Relaxed point defects in PrFe4As12 (Im-3)

Each is one defect in a periodic cell, named by the atoms that it adds and removes. Nearby atoms may have rearranged, and its site needn't be the most stable one. Unless it was free, the lattice is the bulk crystal's, which may come from another functional.

One interstitial H atom (As12Fe4HPr), relaxed in r2SCAN with the lattice free:
18
Lattice="-4.1623 -4.1672 4.1623 4.1575 -4.1575 -4.1575 4.1623 -4.1623 4.1672" pbc="T T T"
H 2.925 -2.965 -2.893
Fe 2.047 -6.26 -2.015
Fe 6.209 -6.25 -2.021
Fe 2.074 -2.114 -2.042
As 4.127 -5.448 -1.264
Pr 0.102 -0.142 -0.07
As 1.246 -5.503 0.067
As 1.286 -2.92 0.067
As 5.37 -8.381 1.348
As 4.127 -5.488 1.319
As 2.815 -8.335 1.352
Fe 2.058 -6.254 2.147
As -1.282 -4.172 2.908
As 1.301 -4.172 2.948
As 0.016 -7.059 2.986
As 2.851 -9.577 4.183
As 2.847 -7.022 4.229
As -0.03 -7.054 5.541
